Relaxed point defects in SiO2 (C2/c)

Each is one defect in a periodic cell, named by the atoms that it adds and removes. Nearby atoms may have rearranged, and its site needn't be the most stable one. Unless it was free, the lattice is the bulk crystal's, which may come from another functional.

Cu in place of one Si atom (CuO48Si23, charge -2, atomic moments summing to 1 μB), loosely relaxed in r2SCAN:
72
Lattice="0 -9.7343 0 5.4785 -4.8672 -6.7682 8.3071 0 6.8049" pbc="T T T"
O 5.38 -8.737 -5.481
O 5.458 -13.016 -5.366
Si 4.11 -9.643 -5.074
Cu 4.112 -4.589 -5.079
O 7.829 -9.391 -4.689
O 7.714 -14.276 -4.605
Si 8.08 -6.085 -4.406
O 4.942 -5.826 -3.868
O 4.516 -10.512 -3.781
O 7.871 -11.333 -2.94
O 7.79 -6.604 -2.901
Si 4.335 -6.115 -2.452
Si 4.099 -10.989 -2.302
O 2.721 -5.876 -2.263
O 9.519 -13.192 -2.059
O 2.506 -10.862 -2.065
O 9.511 -8.483 -2.098
O 4.552 -2.78 -2.068
O 4.593 -7.673 -2.036
Si 1.447 -5.024 -1.782
Si 8.261 -12.265 -1.675
Si 8.262 -7.543 -1.675
O 11.966 -12.514 -1.273
O 7.014 -8.485 -1.252
O 11.931 -7.674 -1.308
O 5.048 -5.228 -1.252
O 7.002 -3.457 -1.293
O 4.908 -10.093 -1.202
Si 12.424 -10.99 -1.042
Si 5.409 -8.57 -0.992
Si 5.418 -3.684 -1.047
Si 12.187 -6.116 -0.892
O 1.843 -4.1 -0.5
O 8.651 -11.335 -0.41
O 1.829 -8.964 -0.406
O 8.731 -6.604 -0.448
O 12.011 -10.511 0.436
O 5.111 -8.087 0.521
O 11.582 -5.828 0.525
O 5.045 -3.266 0.47
Si 1.472 -3.667 1.01
Si 8.195 -10.904 1.084
Si 1.485 -8.405 1.093
Si 8.446 -6.087 1.058
O 6.585 -10.983 1.188
O 2.278 -6.979 1.181
O 1.863 -2.123 1.239
O 8.701 -9.393 1.338
O 6.851 -6.249 1.294
O 8.814 -4.543 1.254
Si 5.605 -7.15 1.74
Si 5.444 -2.28 1.684
O 11.07 -3.284 2.027
O 11.147 -8.739 2.138
O 4.198 -1.381 2.132
O 8.769 -11.849 2.238
O 9.187 -6.992 2.18
O 4.462 -6.121 2.235
Si 2.852 -6.035 2.336
Si 9.563 -3.54 2.327
Si 9.576 -8.536 2.411
O 5.94 -3.217 2.903
O 6.004 -8.134 2.956
O 9.21 -4.102 3.824
O 9.197 -8.969 3.919
Si 5.638 -3.703 4.413
Si 5.625 -8.552 4.471
O 6.138 -5.226 4.625
O 5.994 -0.362 4.677
Si 9.595 -9.89 5.202
O 8.539 -5.999 5.486
O 8.323 -1.008 5.684

Cu in place of one Si atom (CuO48Si23, atomic moments summing to 2.7 μB), relaxed in r2SCAN:
72
Lattice="0 -9.7343 0 5.4785 -4.8672 -6.7682 8.3071 0 6.8049" pbc="T T T"
O 5.367 -13.253 -5.698
O 5.345 -8.673 -5.518
Si 4.11 -9.605 -5.074
Cu 4.111 -4.654 -5.076
O 7.629 -14.294 -4.628
O 7.741 -9.41 -4.633
Si 8.239 -10.924 -4.403
Si 8.123 -6.081 -4.404
O 4.578 -10.525 -3.831
O 4.765 -5.726 -3.791
O 7.82 -11.407 -2.921
O 7.775 -6.549 -2.9
Si 4.183 -10.982 -2.336
Si 4.214 -6.099 -2.308
O 2.614 -5.916 -2.206
O 9.5 -13.277 -2.12
O 2.58 -10.878 -2.142
O 9.499 -8.425 -2.118
O 4.61 -7.641 -2.062
O 4.653 -2.77 -2.105
Si 8.262 -12.344 -1.676
Si 1.376 -9.906 -1.687
Si 8.261 -7.488 -1.674
O 11.908 -7.641 -1.279
O 11.874 -12.509 -1.238
O 4.953 -10.069 -1.231
O 7.023 -8.424 -1.23
O 4.968 -5.201 -1.187
O 7.027 -3.549 -1.234
Si 12.341 -10.985 -1.005
Si 5.427 -8.546 -0.996
Si 12.304 -6.098 -1.041
Si 5.432 -3.666 -1.007
O 1.925 -8.973 -0.482
O 8.747 -6.547 -0.45
O 1.839 -4.11 -0.464
O 8.7 -11.405 -0.432
O 11.748 -5.707 0.436
O 11.949 -10.53 0.491
O 5.079 -8.057 0.503
O 5.04 -3.196 0.483
Si 1.514 -8.471 0.998
Si 1.457 -3.66 1.038
Si 8.29 -10.925 1.054
Si 8.404 -6.079 1.055
O 6.69 -11.011 1.243
O 2.068 -6.976 1.224
O 8.787 -9.41 1.28
O 6.804 -6.173 1.269
O 8.902 -4.559 1.279
O 1.888 -2.125 1.261
Si 5.567 -7.104 1.716
Si 5.484 -2.243 1.708
O 8.991 -11.842 2.19
O 11.181 -8.672 2.172
O 9.158 -6.993 2.157
O 4.361 -6.14 2.185
O 4.243 -1.315 2.151
Si 9.59 -8.527 2.38
Si 9.534 -3.605 2.426
O 11.16 -3.532 2.38
O 6.017 -8.056 2.94
O 5.969 -3.194 2.924
O 9.204 -8.981 3.881
O 9.108 -4.105 3.903
Si 5.618 -8.532 4.427
Si 5.616 -3.682 4.421
O 6.077 -0.335 4.601
O 6.088 -5.205 4.661
Si 9.665 -5.036 5.106
O 8.464 -6.011 5.566
O 8.427 -1.051 5.624

Ga in place of one Si atom (GaO48Si23, charge -1), loosely relaxed in r2SCAN:
72
Lattice="0 -9.7343 0 5.4785 -4.8672 -6.7682 8.3071 0 6.8049" pbc="T T T"
O 5.186 -13.438 -5.605
O 5.375 -8.632 -5.466
Si 4.137 -9.58 -5.064
O 7.839 -9.237 -4.563
O 7.829 -14.203 -4.451
Si 8.195 -10.823 -4.426
Si 8.17 -6.013 -4.361
O 4.569 -5.652 -3.866
O 4.6 -10.513 -3.834
O 7.821 -11.332 -2.925
O 7.788 -6.587 -2.889
Si 4.164 -10.993 -2.358
Si 4.206 -6.084 -2.361
O 2.557 -10.951 -2.249
O 9.515 -13.251 -2.103
O 9.5 -8.442 -2.063
O 4.635 -7.622 -2.129
O 2.623 -5.898 -2.114
O 4.646 -2.776 -2.117
Si 8.268 -12.308 -1.722
Si 8.243 -7.511 -1.658
Si 1.382 -4.988 -1.641
O 11.906 -12.493 -1.256
O 4.914 -10.068 -1.251
O 5.033 -5.208 -1.272
O 7.041 -3.516 -1.276
O 6.993 -8.436 -1.211
O 11.893 -7.633 -1.246
Si 12.36 -10.973 -0.991
Si 5.383 -8.541 -1.023
Si 12.331 -6.099 -0.988
Si 5.456 -3.672 -1.043
O 2.025 -8.985 -0.635
O 8.716 -11.401 -0.457
O 8.715 -6.559 -0.432
O 1.838 -4.026 -0.423
O 11.972 -10.507 0.502
O 5.007 -8.074 0.476
O 11.89 -5.699 0.509
O 5.084 -3.242 0.467
Si 8.333 -10.964 1.042
Ga 1.494 -8.42 0.993
Si 8.337 -6.113 1.07
Si 1.49 -3.562 1.091
O 8.81 -9.435 1.23
O 1.906 -6.673 1.182
O 6.74 -11.087 1.271
O 6.747 -6.25 1.261
O 8.736 -4.576 1.331
O 1.866 -2.005 1.284
Si 5.493 -7.152 1.713
Si 12.387 -4.705 1.705
Si 5.512 -2.307 1.715
O 9.103 -11.872 2.14
O 11.184 -8.662 2.167
O 9.134 -7.019 2.151
O 4.324 -6.159 2.189
O 11.11 -3.845 2.208
O 4.281 -1.396 2.175
Si 9.583 -8.556 2.354
Si 9.536 -3.668 2.414
O 5.979 -8.107 2.926
O 5.982 -3.25 2.945
O 9.15 -9.068 3.811
O 9.16 -4.072 3.931
Si 5.623 -8.534 4.44
Si 5.613 -3.682 4.456
O 6.082 -5.205 4.687
O 6.065 -0.33 4.68
Si 9.7 -9.937 5.076
O 8.472 -5.96 5.579
O 8.445 -1.096 5.589

Ga in place of one Si atom (GaO48Si23, charge +1, atomic moments summing to 1.7 μB), loosely relaxed in r2SCAN:
72
Lattice="0 -9.7343 0 5.4785 -4.8672 -6.7682 8.3071 0 6.8049" pbc="T T T"
O 5.423 -13.267 -5.679
O 5.347 -8.662 -5.51
Si 4.11 -9.596 -5.075
O 7.695 -14.265 -4.635
O 7.761 -9.384 -4.626
Si 8.251 -10.901 -4.403
Si 8.132 -6.069 -4.399
O 4.588 -10.528 -3.843
O 4.699 -5.72 -3.764
O 7.835 -11.396 -2.924
O 7.766 -6.527 -2.895
Si 4.2 -10.991 -2.35
Si 4.2 -6.133 -2.284
O 2.601 -5.944 -2.154
O 9.501 -13.271 -2.093
O 2.601 -10.858 -2.149
O 9.504 -8.403 -2.113
O 4.637 -2.796 -2.144
O 4.58 -7.673 -2.017
Si 8.26 -12.332 -1.673
Si 8.263 -7.466 -1.675
Si 1.356 -5.038 -1.665
O 11.96 -7.679 -1.335
O 11.886 -12.531 -1.197
O 4.995 -10.108 -1.238
O 7.024 -8.407 -1.234
O 4.985 -5.212 -1.2
O 7.02 -3.536 -1.248
Si 12.329 -6.138 -1.06
Si 12.323 -10.991 -0.995
Si 5.439 -8.579 -0.979
Si 5.428 -3.666 -1.03
O 1.902 -8.969 -0.489
O 8.752 -6.522 -0.456
O 1.839 -4.095 -0.45
O 8.689 -11.394 -0.423
O 11.801 -5.731 0.415
O 11.936 -10.524 0.497
O 5.086 -8.122 0.53
O 5.023 -3.187 0.454
Si 1.555 -8.45 1
Si 8.39 -6.07 1.049
Si 8.274 -10.898 1.054
Si 1.459 -3.637 1.052
O 2.082 -6.945 1.213
O 6.678 -11.019 1.255
O 8.769 -9.384 1.28
O 6.797 -6.213 1.254
O 8.824 -4.531 1.286
O 1.869 -2.095 1.269
Si 5.569 -7.136 1.723
Ga 12.416 -4.619 1.72
Si 5.475 -2.268 1.702
O 9.179 -6.961 2.149
O 8.963 -11.813 2.208
O 11.182 -8.661 2.17
O 4.37 -6.153 2.171
O 4.248 -1.343 2.171
O 11.101 -3.525 2.314
Si 9.591 -8.503 2.37
Si 9.49 -3.586 2.415
O 5.963 -3.253 2.892
O 6.02 -8.056 2.973
O 9.209 -8.961 3.872
O 9.16 -4.111 3.905
Si 5.609 -3.714 4.402
Si 5.615 -8.53 4.456
O 6.056 -0.343 4.635
O 6.05 -5.243 4.658
Si 9.692 -9.901 5.091
O 8.443 -5.992 5.568
O 8.444 -1.065 5.581

Ga in place of one Si atom (GaO48Si23, atomic moments summing to 0.9 μB), relaxed in r2SCAN:
72
Lattice="0 -9.7343 0 5.4785 -4.8672 -6.7682 8.3071 0 6.8049" pbc="T T T"
O 5.414 -13.274 -5.691
O 5.348 -8.674 -5.508
Si 4.11 -9.607 -5.074
Ga 4.109 -4.628 -5.076
O 7.679 -14.275 -4.637
O 7.758 -9.4 -4.634
Si 8.255 -10.916 -4.407
Si 8.125 -6.072 -4.401
O 4.58 -10.532 -3.836
O 4.755 -5.703 -3.764
O 7.832 -11.399 -2.924
O 7.778 -6.538 -2.897
Si 4.183 -10.991 -2.342
Si 4.217 -6.109 -2.305
O 2.582 -10.873 -2.151
O 2.614 -5.915 -2.19
O 9.503 -13.272 -2.102
O 9.508 -8.416 -2.107
O 4.639 -2.787 -2.122
O 4.581 -7.655 -2.032
Si 8.262 -12.335 -1.675
Si 1.377 -9.903 -1.697
Si 8.262 -7.48 -1.675
O 11.947 -7.659 -1.311
O 11.883 -12.521 -1.221
O 4.967 -10.09 -1.236
O 7.02 -8.42 -1.242
O 4.972 -5.208 -1.182
O 7.021 -3.539 -1.246
Si 12.34 -10.991 -1.003
Si 5.428 -8.562 -0.99
Si 12.307 -6.111 -1.038
Si 5.428 -3.67 -1.017
O 1.931 -8.973 -0.491
O 8.745 -6.537 -0.453
O 1.833 -4.099 -0.459
O 8.69 -11.399 -0.424
O 11.767 -5.708 0.421
O 11.947 -10.53 0.49
O 5.087 -8.094 0.518
O 5.031 -3.193 0.468
Si 1.538 -8.457 0.992
Si 1.459 -3.65 1.046
Si 8.27 -10.913 1.058
Si 8.4 -6.073 1.052
O 6.669 -11.004 1.236
O 2.099 -6.963 1.213
O 8.771 -9.398 1.283
O 6.804 -6.201 1.264
O 8.845 -4.541 1.288
O 1.874 -2.111 1.269
Si 5.57 -7.123 1.721
Si 5.478 -2.254 1.702
O 9.175 -6.978 2.15
O 8.947 -11.829 2.206
O 11.179 -8.675 2.166
O 4.377 -6.142 2.186
O 4.243 -1.333 2.159
O 11.108 -3.54 2.347
Si 9.589 -8.517 2.375
Si 9.503 -3.59 2.428
O 5.965 -3.222 2.905
O 6.019 -8.06 2.957
O 9.208 -8.968 3.878
O 9.112 -4.108 3.91
Si 5.618 -8.537 4.441
Si 5.621 -3.694 4.412
O 6.071 -0.342 4.609
O 6.078 -5.222 4.659
Si 9.667 -5.037 5.118
O 8.462 -6.008 5.57
O 8.43 -1.048 5.611

Ga in place of one Si atom (GaO48Si23, charge +2, atomic moments summing to 2.6 μB), loosely relaxed in r2SCAN:
72
Lattice="0 -9.7343 0 5.4785 -4.8672 -6.7682 8.3071 0 6.8049" pbc="T T T"
O 5.424 -13.263 -5.676
O 5.347 -8.659 -5.508
Si 4.109 -9.595 -5.076
O 7.696 -14.259 -4.624
O 7.761 -9.378 -4.624
Si 8.248 -10.895 -4.402
Si 8.13 -6.064 -4.396
O 4.583 -10.528 -3.841
O 4.694 -5.711 -3.757
O 7.839 -11.398 -2.926
O 7.766 -6.526 -2.892
Si 4.199 -10.996 -2.345
Si 4.199 -6.14 -2.278
O 2.599 -10.864 -2.153
O 9.5 -13.274 -2.098
O 9.506 -8.403 -2.109
O 2.602 -5.95 -2.148
O 4.635 -2.803 -2.143
O 4.579 -7.681 -2.02
Si 8.261 -12.333 -1.671
Si 8.262 -7.47 -1.673
Si 1.359 -5.042 -1.66
O 11.961 -7.68 -1.339
O 11.887 -12.537 -1.196
O 4.994 -10.116 -1.232
O 7.025 -8.411 -1.232
O 4.99 -5.219 -1.2
O 7.021 -3.538 -1.249
Si 12.327 -6.138 -1.067
Si 12.324 -10.996 -0.997
Si 5.441 -8.587 -0.98
Si 5.431 -3.672 -1.03
O 1.886 -8.979 -0.481
O 8.755 -6.521 -0.456
O 8.689 -11.393 -0.425
O 1.84 -4.093 -0.449
O 11.819 -5.722 0.41
O 11.938 -10.527 0.497
O 5.082 -8.123 0.528
O 5.025 -3.193 0.456
Si 8.275 -10.891 1.049
Si 1.56 -8.45 1.009
Si 8.391 -6.064 1.05
Si 1.459 -3.631 1.052
O 2.072 -6.939 1.214
O 6.797 -6.211 1.248
O 6.68 -11.021 1.256
O 8.768 -9.377 1.275
O 8.828 -4.525 1.279
O 1.864 -2.087 1.27
Si 5.57 -7.136 1.716
Ga 12.41 -4.613 1.726
Si 5.475 -2.267 1.702
O 9.184 -6.955 2.148
O 8.964 -11.806 2.208
O 11.183 -8.657 2.171
O 4.366 -6.155 2.165
O 4.246 -1.345 2.17
O 11.099 -3.51 2.319
Si 9.59 -8.5 2.366
Si 9.484 -3.581 2.412
O 5.966 -3.253 2.892
O 6.018 -8.053 2.972
O 9.211 -8.961 3.869
O 9.175 -4.114 3.903
Si 5.609 -3.72 4.401
Si 5.613 -8.531 4.457
O 6.052 -0.347 4.627
O 6.048 -5.249 4.657
Si 9.692 -9.904 5.086
O 8.443 -5.993 5.567
O 8.443 -1.069 5.578

Ga in place of one Si atom (GaO48Si23, charge +3, atomic moments summing to 3.5 μB), loosely relaxed in r2SCAN:
72
Lattice="0 -9.7343 0 5.4785 -4.8672 -6.7682 8.3071 0 6.8049" pbc="T T T"
O 5.177 -13.461 -5.588
O 5.376 -8.645 -5.455
Si 4.127 -9.586 -5.073
O 7.853 -9.199 -4.593
O 7.856 -14.218 -4.415
Si 8.242 -10.758 -4.391
Si 8.187 -6.065 -4.369
O 4.59 -10.546 -3.854
O 4.54 -5.68 -3.85
O 7.843 -11.281 -2.91
O 7.849 -6.626 -2.895
Si 4.207 -11.017 -2.358
Si 4.222 -6.119 -2.322
O 2.593 -10.927 -2.221
O 9.544 -13.2 -2.111
O 4.622 -7.665 -2.114
O 4.644 -2.817 -2.142
O 9.491 -8.485 -2.043
O 2.645 -5.908 -2.048
Si 8.298 -12.275 -1.704
Si 8.26 -7.524 -1.61
Si 1.389 -4.981 -1.639
O 11.968 -12.535 -1.257
O 4.96 -10.103 -1.251
O 5.103 -5.242 -1.288
O 7.061 -3.496 -1.329
O 7.004 -8.427 -1.173
O 11.894 -7.669 -1.245
Si 12.324 -6.132 -1.055
Si 5.485 -3.694 -1.067
Si 12.377 -10.996 -0.998
Si 5.402 -8.567 -1.011
O 1.952 -9.019 -0.603
O 8.725 -11.364 -0.438
O 8.759 -6.538 -0.433
O 1.827 -3.988 -0.439
O 5.12 -3.254 0.442
O 11.972 -10.523 0.494
O 4.983 -8.096 0.485
O 11.976 -5.68 0.464
Si 8.344 -10.92 1.066
Ga 1.511 -8.411 1.05
Si 8.353 -6.069 1.062
Si 1.472 -3.533 1.07
O 1.914 -6.666 1.234
O 6.766 -6.254 1.232
O 6.756 -11.079 1.3
O 8.788 -9.384 1.27
O 8.722 -4.519 1.301
O 1.824 -1.965 1.276
Si 5.526 -7.16 1.694
Si 12.343 -4.755 1.735
Si 5.537 -2.318 1.685
O 4.335 -6.158 2.145
O 4.285 -1.395 2.124
O 9.14 -11.821 2.161
O 11.198 -8.648 2.166
O 9.181 -6.947 2.154
O 11.115 -3.831 2.189
Si 9.607 -8.487 2.343
Si 9.526 -3.636 2.39
O 6.005 -8.1 2.919
O 5.918 -3.258 2.948
O 9.192 -9.001 3.83
O 9.202 -4.09 3.904
Si 5.646 -8.541 4.431
Si 5.606 -3.722 4.463
O 6.043 -0.354 4.647
O 6.078 -5.246 4.674
Si 9.681 -9.972 5.029
O 8.443 -1.136 5.519
O 8.489 -5.957 5.594

Zn in place of one Si atom (O48Si23Zn, charge -2), relaxed in r2SCAN:
72
Lattice="0 -9.7343 0 5.4785 -4.8672 -6.7682 8.3071 0 6.8049" pbc="T T T"
O 5.118 -13.41 -5.656
O 5.393 -8.629 -5.439
Si 4.156 -9.584 -5.06
Si 8.181 -10.782 -4.458
O 7.889 -9.162 -4.523
O 7.879 -14.16 -4.355
Si 8.163 -5.959 -4.335
O 4.566 -5.65 -3.871
O 4.606 -10.522 -3.833
O 7.825 -11.314 -2.945
O 7.789 -6.606 -2.876
Si 4.147 -11.015 -2.37
Si 4.211 -6.079 -2.37
O 2.539 -11.014 -2.304
O 9.528 -13.241 -2.074
O 4.636 -7.622 -2.142
O 2.635 -5.859 -2.102
O 4.642 -2.793 -2.115
O 9.506 -8.452 -2.032
Si 8.261 -12.302 -1.757
Si 1.423 -9.95 -1.727
Si 8.23 -7.531 -1.654
Si 1.394 -4.962 -1.609
O 11.92 -12.482 -1.279
O 4.903 -10.086 -1.266
O 11.905 -7.628 -1.254
O 5.053 -5.221 -1.273
O 7.045 -3.514 -1.286
O 6.977 -8.458 -1.21
Si 5.465 -3.682 -1.05
Si 12.38 -10.972 -0.987
Si 5.359 -8.554 -1.033
Si 12.347 -6.094 -0.972
O 2.146 -9.01 -0.717
O 8.689 -11.393 -0.478
O 8.697 -6.58 -0.419
O 1.839 -3.975 -0.408
O 11.98 -10.499 0.501
O 5.001 -8.083 0.467
O 11.865 -5.73 0.52
O 5.099 -3.256 0.464
Si 8.322 -10.979 1.027
Zn 1.521 -8.37 0.961
O 1.885 -6.509 1.12
Si 8.322 -6.141 1.083
Si 1.511 -3.527 1.123
O 8.817 -9.456 1.213
O 6.731 -11.092 1.278
O 6.733 -6.273 1.273
O 1.856 -1.964 1.309
O 8.708 -4.605 1.36
Si 5.465 -7.166 1.712
Si 12.388 -4.694 1.689
Si 5.499 -2.316 1.719
O 9.085 -11.899 2.116
O 11.186 -8.678 2.164
O 9.123 -7.052 2.155
O 4.322 -6.156 2.195
O 11.08 -3.886 2.228
O 4.275 -1.416 2.185
Si 9.583 -8.588 2.353
Si 9.518 -3.687 2.431
O 5.961 -8.129 2.917
O 5.974 -3.261 2.948
O 9.13 -9.12 3.789
O 9.146 -4.059 3.956
Si 5.627 -8.536 4.441
Si 5.615 -3.683 4.466
O 6.091 -5.203 4.697
O 6.075 -0.328 4.692
O 8.483 -5.942 5.578
O 8.456 -1.096 5.6

Zn in place of one Si atom (O48Si23Zn, atomic moments summing to 1.7 μB), loosely relaxed in r2SCAN:
72
Lattice="0 -9.7343 0 5.4785 -4.8672 -6.7682 8.3071 0 6.8049" pbc="T T T"
O 5.46 -13.213 -5.711
O 5.345 -8.674 -5.513
Si 4.11 -9.609 -5.073
Zn 4.11 -4.568 -5.076
O 7.702 -14.274 -4.648
O 7.747 -9.402 -4.628
Si 8.255 -10.913 -4.401
Si 8.132 -6.075 -4.4
O 4.59 -10.535 -3.839
O 4.758 -5.693 -3.744
O 7.829 -11.413 -2.926
O 7.77 -6.535 -2.897
Si 4.192 -10.997 -2.346
Si 4.203 -6.102 -2.283
O 2.588 -10.887 -2.168
O 2.6 -5.915 -2.191
O 9.504 -13.284 -2.108
O 9.502 -8.414 -2.115
O 4.649 -2.789 -2.114
O 4.585 -7.65 -2.038
Si 8.261 -12.352 -1.676
Si 1.392 -9.911 -1.708
Si 8.261 -7.476 -1.675
O 11.932 -7.651 -1.305
O 11.877 -12.526 -1.228
O 4.967 -10.086 -1.242
O 7.018 -8.411 -1.232
O 7.022 -3.556 -1.246
Si 12.318 -6.103 -1.062
O 4.954 -5.214 -1.148
Si 12.333 -10.999 -0.996
Si 5.424 -8.558 -0.991
Si 5.428 -3.678 -1.008
O 1.97 -8.994 -0.505
O 8.754 -6.535 -0.453
O 1.833 -4.103 -0.457
O 8.688 -11.412 -0.426
O 11.768 -5.696 0.401
O 11.94 -10.54 0.499
O 5.071 -8.092 0.515
O 5.037 -3.191 0.475
Si 1.585 -8.461 0.967
Si 1.455 -3.651 1.047
Si 8.271 -10.913 1.052
Si 8.394 -6.076 1.051
O 6.674 -11.003 1.243
O 2.115 -6.957 1.199
O 6.798 -6.206 1.247
O 8.782 -9.402 1.276
O 8.825 -4.541 1.299
O 1.88 -2.114 1.27
Si 5.564 -7.122 1.715
Si 5.485 -2.257 1.71
O 9.166 -6.982 2.149
O 8.941 -11.824 2.215
O 11.181 -8.674 2.168
O 4.376 -6.137 2.187
O 4.249 -1.342 2.172
Si 9.591 -8.519 2.372
O 11.067 -3.484 2.371
Si 9.462 -3.595 2.453
O 6.018 -8.056 2.948
O 5.974 -3.228 2.91
O 9.211 -8.973 3.875
O 9.068 -4.124 3.925
Si 5.62 -8.544 4.43
Si 5.618 -3.694 4.415
O 6.089 -0.347 4.572
O 6.075 -5.221 4.671
Si 9.65 -5.041 5.126
O 8.457 -6.021 5.588
O 8.442 -1.053 5.607

Zn in place of one Si atom (O48Si23Zn, charge +2, atomic moments summing to 1.7 μB), loosely relaxed in r2SCAN:
72
Lattice="0 -9.7343 0 5.4785 -4.8672 -6.7682 8.3071 0 6.8049" pbc="T T T"
O 5.553 -12.937 -5.505
O 5.443 -8.727 -5.25
Si 4.132 -9.626 -4.997
O 7.717 -14.23 -4.65
Si 8.179 -6.049 -4.42
Zn 4.762 -3.788 -3.943
O 4.349 -10.738 -3.807
O 4.563 -5.594 -3.647
O 7.693 -11.334 -3.067
O 7.735 -6.512 -2.932
Si 4.023 -11.056 -2.255
O 9.449 -13.134 -2.228
O 9.414 -8.415 -2.22
Si 4.224 -6.166 -2.17
O 4.618 -7.717 -2.054
O 4.522 -2.915 -2.112
O 2.441 -10.993 -1.946
O 2.645 -6.05 -1.886
Si 8.177 -12.246 -1.814
Si 1.446 -4.986 -1.772
Si 8.188 -7.503 -1.729
O 6.965 -3.498 -1.401
O 11.869 -12.402 -1.27
O 6.984 -8.471 -1.252
O 4.928 -10.186 -1.247
Si 12.351 -10.876 -1.057
O 5.013 -5.261 -1.058
Si 5.406 -8.655 -0.994
O 11.696 -7.518 -1.044
Si 12.114 -5.98 -0.859
Si 5.448 -3.719 -0.927
O 8.602 -11.293 -0.598
O 1.87 -8.926 -0.516
O 8.745 -6.641 -0.479
O 1.656 -3.957 -0.547
O 12.107 -10.479 0.484
O 4.986 -8.25 0.515
O 5.146 -3.14 0.527
O 11.277 -5.558 0.675
Si 8.453 -10.993 0.966
Si 1.666 -8.391 0.965
Si 8.318 -6.268 1.022
Si 1.476 -3.583 1.02
O 2.188 -6.872 1.091
O 6.734 -6.398 1.145
O 8.626 -4.693 1.243
O 11.248 -4.262 1.215
O 1.901 -2.039 1.224
O 8.954 -9.503 1.255
O 6.904 -11.102 1.394
Si 5.532 -7.287 1.695
O 9.46 -12.019 1.789
Si 5.587 -2.21 1.792
O 2.474 -4.445 1.97
Si 9.677 -3.843 2.058
O 9.117 -7.083 2.169
O 4.404 -6.255 2.213
O 4.306 -1.289 2.156
O 11.226 -8.669 2.269
Si 2.834 -5.964 2.3
Si 9.617 -8.6 2.416
O 6.051 -8.181 2.931
O 6.042 -3.082 3.073
O 9.817 -4.14 3.62
O 9.139 -9.142 3.869
Si 5.565 -8.435 4.44
Si 5.538 -3.57 4.525
O 5.987 -5.086 4.74
O 5.886 -0.238 4.816
Si 9.553 -9.944 5.203
O 8.411 -5.829 5.258
O 8.228 -0.889 5.895

Zn in place of one Si atom (O48Si23Zn, charge +4), loosely relaxed in r2SCAN:
72
Lattice="0 -9.7343 0 5.4785 -4.8672 -6.7682 8.3071 0 6.8049" pbc="T T T"
O 5.317 -13.936 -5.399
O 7.15 -11.844 -5.365
O 5.307 -8.515 -5.405
O 7.866 -14.275 -4.689
O 7.664 -9.409 -4.617
Si 8.102 -10.936 -4.382
Si 8.24 -6.094 -4.385
O 4.824 -4.254 -4.168
O 4.497 -10.624 -3.907
O 4.869 -5.679 -3.748
O 7.834 -11.358 -2.861
O 7.74 -6.462 -2.909
Si 4.186 -10.958 -2.345
O 9.62 -8.198 -2.262
O 2.615 -5.732 -2.318
O 9.427 -13.317 -2.07
O 2.627 -10.693 -2.085
O 4.617 -7.565 -2.121
Si 4.179 -6.024 -2.149
O 4.538 -2.759 -1.995
Si 8.316 -7.366 -1.703
Si 8.252 -12.312 -1.626
O 5.123 -10.044 -1.407
O 11.833 -12.502 -1.295
O 7.103 -8.341 -1.256
O 11.983 -7.619 -1.221
O 6.977 -3.461 -1.208
Si 12.342 -10.995 -1.101
Si 5.505 -8.521 -1.094
Si 12.341 -6.034 -1.101
O 4.956 -5.145 -1.089
Si 5.409 -3.597 -0.915
O 1.654 -8.825 -0.479
O 8.742 -6.417 -0.454
O 8.77 -11.371 -0.42
O 1.728 -4.119 -0.448
O 12 -10.448 0.39
O 4.999 -8.154 0.395
O 11.904 -5.582 0.404
O 5.1 -3.197 0.615
Si 8.318 -10.797 1.005
Si 8.269 -6.029 1.044
Si 1.473 -3.611 1.05
O 6.699 -10.849 1.142
Si 1.544 -8.523 1.06
O 8.899 -9.313 1.204
O 6.706 -6.347 1.235
O 1.977 -2.095 1.253
O 8.38 -4.446 1.405
Si 5.428 -7.224 1.644
Si 12.438 -9.65 1.692
Zn 12.273 -6.883 1.669
Si 5.615 -2.145 1.702
O 4.18 -6.271 2.025
O 11.262 -8.515 2.106
O 9.237 -6.847 2.081
O 8.835 -11.737 2.243
Si 9.591 -8.399 2.327
O 4.37 -1.401 2.348
Si 8.27 -3.446 2.643
O 5.842 -8.131 2.905
O 6.469 -3.11 2.931
O 9.248 -8.863 3.813
O 8.905 -3.986 3.982
Si 5.528 -8.545 4.425
Si 5.714 -3.628 4.447
O 6.102 -5.173 4.574
O 6.005 -0.349 4.586
Si 9.663 -9.794 5.061
Si 9.586 -4.983 5.072
O 8.464 -6.072 5.453
O 8.442 -1.03 5.47
